Relaxed structures: P6/mmm ThNi2(0001) on F-43m BeS(111)B

3 cells of ThNi2(0001) on 4 of BeS(111)B, with [01-10] along [10-1]; the film is strained by −2.3% and −2.3% in the plane and +3.0% along its normal. The learned potential PET-MAD placed the film on the substrate, for up to three pairs of terminations. DFT then relaxed up to 6 Å on each side of the interface, with the rest of the substrate held and the rest of the film rigid, and the same atoms of each slab alone.

The interface (32 Be, 24 Ni, 32 S and 12 Th atoms), relaxed in r2SCAN+rVV10:
100
Lattice="6.8798 0 0 -3.4399 5.9581 0 0 0 50.4" pbc="T T F"
Be 1.721 1.104 7.587
Be 0.097 3.919 7.586
Be 3.347 3.92 7.587
S -0.061 1.952 7.672
S 3.503 1.951 7.672
S -1.717 4.966 7.693
S 1.722 5.04 7.672
Be -0.001 1.982 9.775
Be 3.446 1.982 9.774
Be 1.723 4.965 9.774
Be -1.718 4.963 9.863
S -0.001 0.001 10.508
S 3.446 0 10.507
S 1.723 2.977 10.513
S 5.162 2.973 10.508
Be 0 0 12.607
Be 3.44 0 12.607
Be -1.72 2.979 12.607
Be 1.72 2.979 12.607
S 1.72 0.993 13.309
S 5.16 0.993 13.309
S 0 3.972 13.309
S 3.44 3.972 13.309
Be 1.72 0.993 15.415
Be 5.16 0.993 15.415
Be 0 3.972 15.415
Be 3.44 3.972 15.415
S 0 1.986 16.118
S 3.44 1.986 16.118
S -1.72 4.965 16.118
S 1.72 4.965 16.118
Be 0 1.986 18.224
Be 3.44 1.986 18.224
Be -1.72 4.965 18.224
Be 1.72 4.965 18.224
S 0 0 18.926
S 3.44 0 18.926
S -1.72 2.979 18.926
S 1.72 2.979 18.926
Be 0 0 21.033
Be 3.44 0 21.033
Be -1.72 2.979 21.033
Be 1.72 2.979 21.033
S 1.72 0.993 21.735
S 5.16 0.993 21.735
S 0 3.972 21.735
S 3.44 3.972 21.735
Be 5.16 0.993 23.806
Be 3.445 3.978 23.85
Be 1.723 0.985 23.85
Be -0.008 3.973 23.85
S -0.023 1.967 24.524
S 3.467 1.976 24.523
S 1.716 4.993 24.524
S -1.72 4.965 24.587
Be -0.057 1.947 26.629
Be 3.501 1.956 26.628
Be 1.715 5.034 26.629
Be -1.72 4.965 26.717
S 1.719 2.979 27.041
S 3.428 0.011 27.453
S -1.705 2.983 27.455
S 3.437 5.942 27.455
Be 1.722 2.972 28.994
Ni 2.945 0.842 29.58
Ni -0.732 2.978 29.579
Ni 2.954 5.093 29.578
Ni 0.647 1.121 29.809
Ni 3.863 2.966 29.81
Ni 0.658 4.826 29.818
Th 5.165 0.985 31.485
Th -1.72 4.959 31.478
Th 1.723 2.97 31.7
Ni 0.538 0.983 33.594
Ni 2.844 0.969 33.578
Ni 4.035 2.939 33.592
Ni -0.573 3.003 33.577
Ni 2.896 4.944 33.578
Ni 0.591 4.989 33.592
Th 5.162 0.986 35.484
Th 1.722 2.972 35.484
Th -1.718 4.958 35.484
Ni 0.575 0.986 37.42
Ni 2.868 0.986 37.42
Ni -0.572 2.972 37.42
Ni 4.015 2.972 37.42
Ni 0.575 4.958 37.42
Ni 2.868 4.958 37.42
Th 5.156 0.987 39.285
Th 1.716 2.973 39.285
Th -1.724 4.959 39.285
Ni 0.583 0.988 41.333
Ni 2.876 0.989 41.346
Ni -0.564 2.975 41.346
Ni 4.023 2.974 41.333
Ni 0.583 4.96 41.333
Ni 2.876 4.961 41.346
Th 5.167 0.99 42.951
Th 1.727 2.976 42.951
Th -1.713 4.962 42.951

The strained slab of P6/mmm ThNi2(0001) alone (24 Ni and 12 Th atoms), relaxed in r2SCAN+rVV10:
36
Lattice="6.8798 0 0 -3.4399 5.9581 0 0 0 26.88" pbc="T T F"
Ni 1.12 0.502 6.789
Ni 3.536 1.236 6.792
Ni -0.719 2.238 6.792
Ni 4.125 3.7 6.794
Ni -0.137 4.701 6.791
Ni 2.28 5.431 6.791
Th 1.702 2.971 8.317
Th 5.138 0.988 8.753
Th -1.733 4.957 8.755
Ni 0.528 0.991 10.684
Ni 2.813 1.006 10.685
Ni -0.556 2.999 10.686
Ni 4.006 2.951 10.691
Ni 2.855 4.922 10.683
Ni 0.571 4.982 10.688
Th 5.143 0.991 12.568
Th 1.703 2.977 12.568
Th -1.737 4.963 12.568
Ni 0.556 0.991 14.504
Ni 2.85 0.991 14.504
Ni -0.59 2.977 14.504
Ni 3.996 2.977 14.504
Ni 0.556 4.963 14.504
Ni 2.85 4.963 14.504
Th 5.137 0.992 16.368
Th 1.697 2.978 16.368
Th -1.743 4.964 16.368
Ni 0.564 0.993 18.417
Ni 2.857 0.994 18.43
Ni -0.583 2.98 18.43
Ni 4.004 2.979 18.417
Ni 0.564 4.965 18.417
Ni 2.857 4.966 18.43
Th 5.148 0.995 20.034
Th 1.708 2.981 20.034
Th -1.732 4.967 20.034

The interface (32 Be, 24 Ni, 32 S and 12 Th atoms), relaxed in r2SCAN+rVV10:
100
Lattice="6.8798 0 0 -3.4399 5.9581 0 0 0 50.4" pbc="T T F"
Be 1.721 1.104 7.343
Be 0.097 3.919 7.342
Be 3.347 3.92 7.343
S -0.061 1.952 7.428
S 3.503 1.951 7.427
S -1.717 4.966 7.448
S 1.722 5.04 7.428
Be -0.001 1.982 9.53
Be 3.446 1.982 9.529
Be 1.723 4.965 9.529
Be -1.718 4.963 9.618
S -0.001 0.001 10.263
S 3.446 0 10.263
S 1.723 2.977 10.269
S 5.162 2.973 10.264
Be 0 0 12.362
Be 3.44 0 12.362
Be -1.72 2.979 12.362
Be 1.72 2.979 12.362
S 1.72 0.993 13.064
S 5.16 0.993 13.064
S 0 3.972 13.064
S 3.44 3.972 13.064
Be 1.72 0.993 15.171
Be 5.16 0.993 15.171
Be 0 3.972 15.171
Be 3.44 3.972 15.171
S 0 1.986 15.873
S 3.44 1.986 15.873
S -1.72 4.965 15.873
S 1.72 4.965 15.873
Be 0 1.986 17.98
Be 3.44 1.986 17.98
Be -1.72 4.965 17.98
Be 1.72 4.965 17.98
S 0 0 18.682
S 3.44 0 18.682
S -1.72 2.979 18.682
S 1.72 2.979 18.682
Be 0 0 20.788
Be 3.44 0 20.788
Be -1.72 2.979 20.788
Be 1.72 2.979 20.788
S 1.72 0.993 21.49
S 5.16 0.993 21.49
S 0 3.972 21.49
S 3.44 3.972 21.49
Be 1.724 0.984 23.59
Be 5.143 0.981 23.582
Be -0.009 3.986 23.584
Be 3.437 3.969 23.605
S -0.015 1.989 24.229
S 3.439 1.975 24.293
S -1.723 4.964 24.301
S 1.709 4.962 24.317
Be -0.1 2.035 26.27
Be 3.446 1.952 26.391
Be -1.717 4.96 26.413
Be 1.638 5.005 26.432
S -0.006 0.038 27.079
S 1.698 2.943 27.083
S 5.131 2.985 27.162
S -0.029 5.953 27.218
Be 0.755 1.572 28.418
Th 3.456 1.739 30.021
Th -0.566 4.029 30.034
Th 2.869 5.339 30.092
Ni 0.749 1.649 30.397
Ni 1.745 0.032 31.813
Ni 5.725 1.731 31.811
Ni 1.707 3.354 31.771
Ni 4.207 3.695 31.886
Ni 0.764 5.697 31.858
Th 3.096 1.71 33.669
Th -0.416 3.75 33.673
Th 3.019 5.641 33.679
Ni 0.745 1.708 35.618
Ni 5.331 1.708 35.618
Ni 1.892 3.694 35.618
Ni 4.185 3.694 35.618
Ni -1.548 5.68 35.618
Ni 0.745 5.68 35.618
Th 3.038 1.708 37.554
Th -0.402 3.694 37.554
Th 3.038 5.68 37.554
Ni 0.745 1.705 39.429
Ni 5.332 1.704 39.424
Ni 1.892 3.69 39.424
Ni 4.185 3.691 39.429
Ni -1.548 5.676 39.424
Ni 0.745 5.677 39.429
Th 3.045 1.71 41.441
Th -0.395 3.696 41.441
Th 3.045 5.681 41.441
Ni 0.751 1.704 43.208
Ni 5.337 1.704 43.21
Ni 1.897 3.69 43.21
Ni 4.191 3.69 43.208
Ni -1.543 5.676 43.21
Ni 0.751 5.676 43.208

The strained slab of P6/mmm ThNi2(0001) alone (24 Ni and 12 Th atoms), relaxed in r2SCAN+rVV10:
36
Lattice="6.8798 0 0 -3.4399 5.9581 0 0 0 26.88" pbc="T T F"
Th 3.02 1.693 6.836
Th -0.419 3.679 6.836
Th 3.02 5.665 6.836
Ni 0.727 1.694 8.457
Ni 5.313 1.692 8.456
Ni 1.873 3.678 8.456
Ni 4.167 3.68 8.457
Ni -1.567 5.664 8.456
Ni 0.727 5.666 8.457
Th 3.018 1.692 10.487
Th -0.421 3.678 10.487
Th 3.018 5.664 10.487
Ni 0.726 1.692 12.411
Ni 5.313 1.692 12.411
Ni 1.873 3.678 12.411
Ni 4.166 3.678 12.411
Ni -1.567 5.663 12.411
Ni 0.726 5.663 12.411
Th 3.02 1.692 14.347
Th -0.42 3.678 14.347
Th 3.02 5.663 14.347
Ni 0.727 1.689 16.222
Ni 5.313 1.687 16.217
Ni 1.873 3.674 16.217
Ni 4.167 3.675 16.222
Ni -1.566 5.66 16.217
Ni 0.727 5.661 16.222
Th 3.027 1.693 18.234
Th -0.413 3.679 18.234
Th 3.027 5.665 18.234
Ni 0.732 1.687 20
Ni 5.318 1.688 20.003
Ni 1.878 3.674 20.003
Ni 4.172 3.673 20
Ni -1.562 5.66 20.003
Ni 0.732 5.659 20

The interface (32 Be, 24 Ni, 32 S and 12 Th atoms), relaxed in r2SCAN+rVV10:
100
Lattice="6.8798 0 0 -3.4399 5.9581 0 0 0 50.4" pbc="T T F"
S 3.459 2.033 6.755
Be 3.447 1.997 8.629
Be 0.004 2.036 9.356
Be -1.67 4.938 9.357
Be 1.678 4.935 9.355
S 3.445 0.038 9.627
S 1.755 2.959 9.64
S 5.135 2.96 9.638
S -3.435 5.955 9.57
Be -1.714 2.978 11.789
Be 1.723 2.978 11.79
Be -3.437 5.956 11.807
Be 0.004 5.957 11.784
S 1.722 0.99 12.447
S 5.165 0.99 12.446
S 3.444 3.972 12.448
S 0.005 3.972 12.458
Be 1.72 0.993 14.573
Be 5.16 0.993 14.573
Be 0 3.972 14.573
Be 3.44 3.972 14.573
S 0 1.986 15.275
S 3.44 1.986 15.275
S -1.72 4.965 15.275
S 1.72 4.965 15.275
Be 0 1.986 17.381
Be 3.44 1.986 17.381
Be -1.72 4.965 17.381
Be 1.72 4.965 17.381
S 0 0 18.084
S 3.44 0 18.084
S -1.72 2.979 18.084
S 1.72 2.979 18.084
Be 0 0 20.19
Be 3.44 0 20.19
Be -1.72 2.979 20.19
Be 1.72 2.979 20.19
S 1.72 0.993 20.892
S 5.16 0.993 20.892
S 0 3.972 20.892
S 3.44 3.972 20.892
Be 1.72 0.993 22.999
Be 5.16 0.993 22.999
Be 0 3.972 22.999
Be 3.44 3.972 22.999
S 0 1.986 23.701
S 3.44 1.986 23.701
S -1.72 4.965 23.701
S 1.72 4.965 23.701
Be -0.028 1.979 25.8
Be -1.74 4.932 25.804
Be 1.676 4.95 25.795
Be 3.489 2.008 25.857
S 1.71 2.954 26.442
S 3.392 0.003 26.458
S 3.388 5.925 26.465
S -1.643 3.009 26.645
Be 1.562 2.962 28.491
Be -0.255 5.867 28.521
Be 3.225 5.925 28.539
Be -0.822 3.446 28.775
S 1.474 0.954 29.241
S 4.907 0.762 29.282
S 3.143 3.976 29.361
Ni 0.848 4.527 29.849
Ni -1.535 4.885 30.191
Ni 4.634 2.644 30.314
Ni 2.118 2.71 30.851
Ni 5.406 0.584 31.377
Ni 0.907 0.797 31.396
Th -0.289 3.017 32.31
Th 3.206 0.664 32.522
Th 3.254 4.413 32.531
Ni 5.511 0.747 34.044
Ni 0.873 0.743 34.063
Ni 0.929 4.72 34.449
Ni 2.002 2.678 34.494
Ni 4.352 2.681 34.479
Ni -1.413 4.727 34.483
Th 3.176 0.744 36.306
Th -0.264 2.73 36.306
Th 3.176 4.716 36.306
Ni 0.883 0.744 38.241
Ni 5.469 0.744 38.241
Ni 2.03 2.73 38.241
Ni 4.323 2.73 38.241
Ni -1.41 4.716 38.241
Ni 0.883 4.716 38.241
Th 3.17 0.745 40.106
Th -0.269 2.731 40.106
Th 3.17 4.717 40.106
Ni 0.891 0.747 42.168
Ni 5.478 0.746 42.154
Ni 2.038 2.732 42.154
Ni 4.331 2.733 42.168
Ni -1.402 4.718 42.154
Ni 0.891 4.719 42.168
Th 3.181 0.748 43.772
Th -0.259 2.734 43.772
Th 3.181 4.72 43.772

The slab of F-43m BeS(111)B alone (32 Be and 32 S atoms), relaxed in r2SCAN+rVV10:
64
Lattice="6.8798 0 0 -3.4399 5.9581 0 0 0 35.84" pbc="T T F"
S 3.459 2.033 6.613
Be 3.447 1.997 8.486
Be 0.004 2.036 9.213
Be -1.67 4.938 9.215
Be 1.678 4.935 9.212
S -3.435 5.955 9.427
S 3.445 0.038 9.484
S 1.755 2.959 9.497
S 5.135 2.96 9.496
Be -1.714 2.978 11.646
Be 1.723 2.978 11.647
Be 0.004 5.957 11.641
Be -3.437 5.956 11.665
S 1.722 0.99 12.304
S 5.165 0.99 12.304
S 0.005 3.972 12.315
S 3.444 3.972 12.306
Be 1.72 0.993 14.43
Be 5.16 0.993 14.43
Be 0 3.972 14.43
Be 3.44 3.972 14.43
S 0 1.986 15.132
S 3.44 1.986 15.132
S -1.72 4.965 15.132
S 1.72 4.965 15.132
Be 0 1.986 17.239
Be 3.44 1.986 17.239
Be -1.72 4.965 17.239
Be 1.72 4.965 17.239
S 0 0 17.941
S 3.44 0 17.941
S -1.72 2.979 17.941
S 1.72 2.979 17.941
Be 0 0 20.047
Be 3.44 0 20.047
Be -1.72 2.979 20.047
Be 1.72 2.979 20.047
S 1.72 0.993 20.75
S 5.16 0.993 20.75
S 0 3.972 20.75
S 3.44 3.972 20.75
Be 1.72 0.993 22.856
Be 5.16 0.993 22.856
Be 0 3.972 22.856
Be 3.44 3.972 22.856
S 0 1.986 23.558
S 3.44 1.986 23.558
S -1.72 4.965 23.558
S 1.72 4.965 23.558
Be -0.002 1.966 25.671
Be 3.437 1.987 25.658
Be -1.74 4.976 25.671
Be 1.736 4.977 25.671
S 6.877 0.001 26.34
S -1.707 2.989 26.37
S 1.702 2.989 26.369
S -0.003 5.941 26.37
Be 3.436 0.436 28.402
Be 2.092 2.763 28.402
Be 4.779 2.763 28.402
Be 6.875 0.002 28.455
S 1.698 0.985 29.233
S 5.173 0.985 29.233
S 3.435 3.993 29.232
